Relaxed crystal structures

HgCd3 (P-3m1), relaxed in r2SCAN+rVV10:
{"group": "P-3m1", "cell": {"a": 3.012, "c": 22.194}, "sites": [["Hg", "2d", "1/3", "2/3", 0.0664], ["Cd", "2d", "1/3", "2/3", 0.8046], ["Cd", "2d", "1/3", "2/3", 0.3187], ["Cd", "2d", "1/3", "2/3", 0.5603]]}

Hg2Cd9 (P-6m2), relaxed in r2SCAN+rVV10:
{"group": "P-6m2", "cell": {"a": 3.014, "c": 30.739}, "sites": [["Hg", "2g", 0, 0, 0.0495], ["Cd", "2g", 0, 0, 0.1473], ["Cd", "2h", "1/3", "2/3", 0.2369], ["Cd", "2g", 0, 0, 0.3249], ["Cd", "2h", "1/3", "2/3", 0.4123], ["Cd", "1b", 0, 0, 0.5]]}

Cd17Te2 (P321), relaxed in r2SCAN+rVV10:
{"group": "P321", "cell": {"a": 5.046, "c": 21.168}, "sites": [["Te", "2d", "1/3", "2/3", 0.0771], ["Cd", "2d", "1/3", "2/3", 0.9352], ["Cd", "6g", 0.3337, 0.0016, 0.2256], ["Cd", "2c", 0, 0, 0.3691], ["Cd", "2d", "1/3", "2/3", 0.3557], ["Cd", "2d", "1/3", "2/3", 0.6309], ["Cd", "3f", 0.3344, 0, 0.5]]}

Cd16Te (P3), no spin, relaxed in r2SCAN+rVV10:
{"group": "P3", "cell": {"a": 5.045, "c": 18.362}, "sites": [["Te", "1b", "1/3", "2/3", 0.0068], ["Cd", "1c", "2/3", "1/3", 0.9671], ["Cd", "1a", 0, 0, 0.1943], ["Cd", "1b", "1/3", "2/3", 0.1688], ["Cd", "1c", "2/3", "1/3", 0.1975], ["Cd", "3d", 0.3334, 0, 0.3477], ["Cd", "1a", 0, 0, 0.5021], ["Cd", "1b", "1/3", "2/3", 0.498], ["Cd", "1c", "2/3", "1/3", 0.5048], ["Cd", "3d", 0.3341, -0.0012, 0.6551], ["Cd", "1a", 0, 0, 0.8023], ["Cd", "1b", "1/3", "2/3", 0.8322], ["Cd", "1c", "2/3", "1/3", 0.8071]]}

Hg5Cd41Te (P3), relaxed in r2SCAN+rVV10:
{"group": "P3", "cell": {"a": 5.097, "c": 46.663}, "sites": [["Te", "1b", "1/3", "2/3", 0.0008], ["Cd", "1c", "2/3", "1/3", 0.9875], ["Hg", "1a", 0, 0, 0.0706], ["Cd", "1b", "1/3", "2/3", 0.0647], ["Cd", "1c", "2/3", "1/3", 0.0757], ["Cd", "3d", 0.3316, -0.0026, 0.1332], ["Cd", "1a", 0, 0, 0.1939], ["Cd", "1b", "1/3", "2/3", 0.1928], ["Cd", "1c", "2/3", "1/3", 0.1935], ["Cd", "3d", 0.3348, 0.0007, 0.2537], ["Cd", "1a", 0, 0, 0.3126], ["Hg", "1b", "1/3", "2/3", 0.3153], ["Cd", "1c", "2/3", "1/3", 0.3183], ["Cd", "3d", 0.3315, -0.0003, 0.3775], ["Cd", "1a", 0, 0, 0.4408], ["Cd", "1b", "1/3", "2/3", 0.4375], ["Hg", "1c", "2/3", "1/3", 0.4393], ["Cd", "3d", 0.3335, -0.0011, 0.5008], ["Cd", "1a", 0, 0, 0.5615], ["Cd", "1b", "1/3", "2/3", 0.5626], ["Cd", "1c", "2/3", "1/3", 0.5609], ["Cd", "3d", 0.3338, 0.0009, 0.6226], ["Cd", "1a", 0, 0, 0.6837], ["Hg", "1b", "1/3", "2/3", 0.6843], ["Cd", "1c", "2/3", "1/3", 0.6848], ["Cd", "3d", 0.3334, 0.0002, 0.7458], ["Cd", "1a", 0, 0, 0.8057], ["Cd", "1b", "1/3", "2/3", 0.8073], ["Cd", "1c", "2/3", "1/3", 0.8063], ["Cd", "3d", 0.3321, -0.0022, 0.8667], ["Hg", "1a", 0, 0, 0.9289], ["Cd", "1b", "1/3", "2/3", 0.9334], ["Cd", "1c", "2/3", "1/3", 0.9241]]}

Hg4Cd30Te (P3), relaxed in r2SCAN+rVV10:
{"group": "P3", "cell": {"a": 5.095, "c": 35.167}, "sites": [["Te", "1b", "1/3", "2/3", 0.0008], ["Cd", "1c", "2/3", "1/3", 0.9842], ["Hg", "1a", 0, 0, 0.0935], ["Cd", "1b", "1/3", "2/3", 0.0855], ["Cd", "1c", "2/3", "1/3", 0.099], ["Cd", "3d", 0.3319, -0.0027, 0.1755], ["Cd", "1a", 0, 0, 0.2565], ["Cd", "1b", "1/3", "2/3", 0.2542], ["Cd", "1c", "2/3", "1/3", 0.2558], ["Cd", "3d", 0.3346, 0.0007, 0.3359], ["Cd", "1a", 0, 0, 0.4154], ["Hg", "1b", "1/3", "2/3", 0.417], ["Cd", "1c", "2/3", "1/3", 0.4225], ["Cd", "3d", 0.3315, 0.0002, 0.5001], ["Cd", "1a", 0, 0, 0.585], ["Cd", "1b", "1/3", "2/3", 0.5785], ["Hg", "1c", "2/3", "1/3", 0.5812], ["Cd", "3d", 0.334, -0.0009, 0.6634], ["Cd", "1a", 0, 0, 0.7427], ["Cd", "1b", "1/3", "2/3", 0.7463], ["Cd", "1c", "2/3", "1/3", 0.7428], ["Cd", "3d", 0.332, -0.0023, 0.824], ["Hg", "1a", 0, 0, 0.9065], ["Cd", "1b", "1/3", "2/3", 0.9118], ["Cd", "1c", "2/3", "1/3", 0.8998]]}

Hg4Cd30Te (P3), relaxed in r2SCAN:
{"group": "P3", "cell": {"a": 5.107, "c": 36.272}, "sites": [["Te", "1b", "1/3", "2/3", 0.0004], ["Cd", "1c", "2/3", "1/3", 0.9826], ["Hg", "1a", 0, 0, 0.0939], ["Cd", "1b", "1/3", "2/3", 0.0829], ["Cd", "1c", "2/3", "1/3", 0.1], ["Cd", "3d", 0.3315, -0.0021, 0.1748], ["Cd", "1a", 0, 0, 0.2562], ["Cd", "1b", "1/3", "2/3", 0.2516], ["Cd", "1c", "2/3", "1/3", 0.2545], ["Cd", "3d", 0.3353, 0.0003, 0.3341], ["Cd", "1a", 0, 0, 0.4107], ["Hg", "1b", "1/3", "2/3", 0.4169], ["Cd", "1c", "2/3", "1/3", 0.4258], ["Cd", "3d", 0.3296, -0.0006, 0.5004], ["Cd", "1a", 0, 0, 0.5884], ["Cd", "1b", "1/3", "2/3", 0.5777], ["Hg", "1c", "2/3", "1/3", 0.5791], ["Cd", "3d", 0.3355, -0.0009, 0.6643], ["Cd", "1a", 0, 0, 0.7416], ["Cd", "1b", "1/3", "2/3", 0.7496], ["Cd", "1c", "2/3", "1/3", 0.7448], ["Cd", "3d", 0.3318, -0.0011, 0.8253], ["Hg", "1a", 0, 0, 0.9067], ["Cd", "1b", "1/3", "2/3", 0.9125], ["Cd", "1c", "2/3", "1/3", 0.9005]]}

Hg4Cd30Te (P3), relaxed in r2SCAN+rVV10:
{"group": "P3", "cell": {"a": 5.083, "c": 35.529}, "sites": [["Te", "1b", "1/3", "2/3", 0.9987], ["Cd", "1c", "2/3", "1/3", 0.9832], ["Cd", "1a", 0, 0, 0.0969], ["Hg", "1b", "1/3", "2/3", 0.0895], ["Cd", "1c", "2/3", "1/3", 0.0966], ["Cd", "3d", 0.3332, -0.0009, 0.1765], ["Cd", "1a", 0, 0, 0.2564], ["Cd", "1b", "1/3", "2/3", 0.2551], ["Cd", "1c", "2/3", "1/3", 0.2565], ["Cd", "3d", 0.3352, 0.0007, 0.3356], ["Cd", "1a", 0, 0, 0.4129], ["Hg", "1b", "1/3", "2/3", 0.4169], ["Cd", "1c", "2/3", "1/3", 0.4229], ["Cd", "3d", 0.3313, 0.0003, 0.4997], ["Cd", "1a", 0, 0, 0.5857], ["Cd", "1b", "1/3", "2/3", 0.5764], ["Hg", "1c", "2/3", "1/3", 0.5823], ["Cd", "3d", 0.3338, -0.0016, 0.6633], ["Cd", "1a", 0, 0, 0.7422], ["Cd", "1b", "1/3", "2/3", 0.7453], ["Cd", "1c", "2/3", "1/3", 0.7416], ["Cd", "3d", 0.3325, -0.0014, 0.8225], ["Hg", "1a", 0, 0, 0.9027], ["Cd", "1b", "1/3", "2/3", 0.9137], ["Cd", "1c", "2/3", "1/3", 0.8982]]}

Hg4Cd30Te (P1), relaxed in r2SCAN+rVV10:
{"group": "P1", "cell": {"a": 5.081, "b": 5.088, "c": 35.138, "alpha": 90.71, "beta": 89.19, "gamma": 119.86}, "sites": [["Te", "1a", 0.5291, 0.6391, 0.0017], ["Cd", "1a", 0.8582, 0.2967, 0.982], ["Hg", "1a", 0.0475, -0.0238, 0.0923], ["Cd", "1a", 0.3739, 0.6396, 0.0838], ["Cd", "1a", 0.7112, 0.3049, 0.0974], ["Cd", "1a", 0.3557, -0.018, 0.177], ["Cd", "1a", 0.0254, 0.318, 0.1771], ["Cd", "1a", 0.6877, 0.6516, 0.1696], ["Cd", "1a", 0.0196, -0.0143, 0.2558], ["Cd", "1a", 0.3551, 0.6534, 0.2542], ["Cd", "1a", 0.687, 0.3208, 0.2558], ["Cd", "1a", 0.3477, -0.0083, 0.3365], ["Cd", "1a", 0.0124, 0.3249, 0.3364], ["Cd", "1a", 0.6792, 0.6562, 0.3346], ["Cd", "1a", 0.0052, -0.0068, 0.4155], ["Hg", "1a", 0.3377, 0.6597, 0.4169], ["Cd", "1a", 0.6713, 0.3264, 0.4221], ["Cd", "1a", 0.3306, -0.0008, 0.5002], ["Cd", "1a", -0.0013, 0.3304, 0.5005], ["Cd", "1a", 0.6679, 0.6675, 0.4996], ["Cd", "1a", -0.0057, 0.0042, 0.5861], ["Cd", "1a", 0.3275, 0.6703, 0.5783], ["Hg", "1a", 0.6611, 0.337, 0.5819], ["Cd", "1a", 0.323, 0.0083, 0.6639], ["Cd", "1a", -0.0107, 0.3438, 0.6641], ["Cd", "1a", 0.6541, 0.6747, 0.6647], ["Cd", "1a", -0.0188, 0.0124, 0.7448], ["Cd", "1a", 0.3177, 0.6798, 0.7453], ["Cd", "1a", 0.6503, 0.3484, 0.7445], ["Cd", "1a", 0.3075, 0.0183, 0.8221], ["Cd", "1a", -0.0218, 0.3544, 0.8239], ["Cd", "1a", 0.6394, 0.6895, 0.8306], ["Hg", "1a", -0.0119, 0.0045, 0.9094], ["Cd", "1a", 0.3189, 0.676, 0.916], ["Cd", "1a", 0.6473, 0.3382, 0.9006]]}

Hg4Cd30Te (C2/m), relaxed in r2SCAN+rVV10:
{"group": "C2/m", "cell": {"a": 15.446, "b": 8.907, "c": 11.347, "beta": 90.92}, "sites": [["Hg", "4i", 0.3838, 0, 0.3742], ["Hg", "4i", 0.3978, 0, 0.8954], ["Cd", "4i", 0.0524, 0, 0.3854], ["Cd", "4i", 0.2767, 0, 0.1092], ["Cd", "4i", 0.2814, 0, 0.6446], ["Cd", "8j", 0.0526, 0.3352, 0.3801], ["Cd", "8j", 0.0559, 0.3208, 0.8665], ["Cd", "8j", 0.1134, 0.1645, 0.6396], ["Cd", "8j", 0.1196, 0.176, 0.16], ["Cd", "8j", 0.2172, 0.1624, 0.8782], ["Cd", "8j", 0.2201, 0.1656, 0.3945], ["Te", "2a", 0, 0, 0]]}
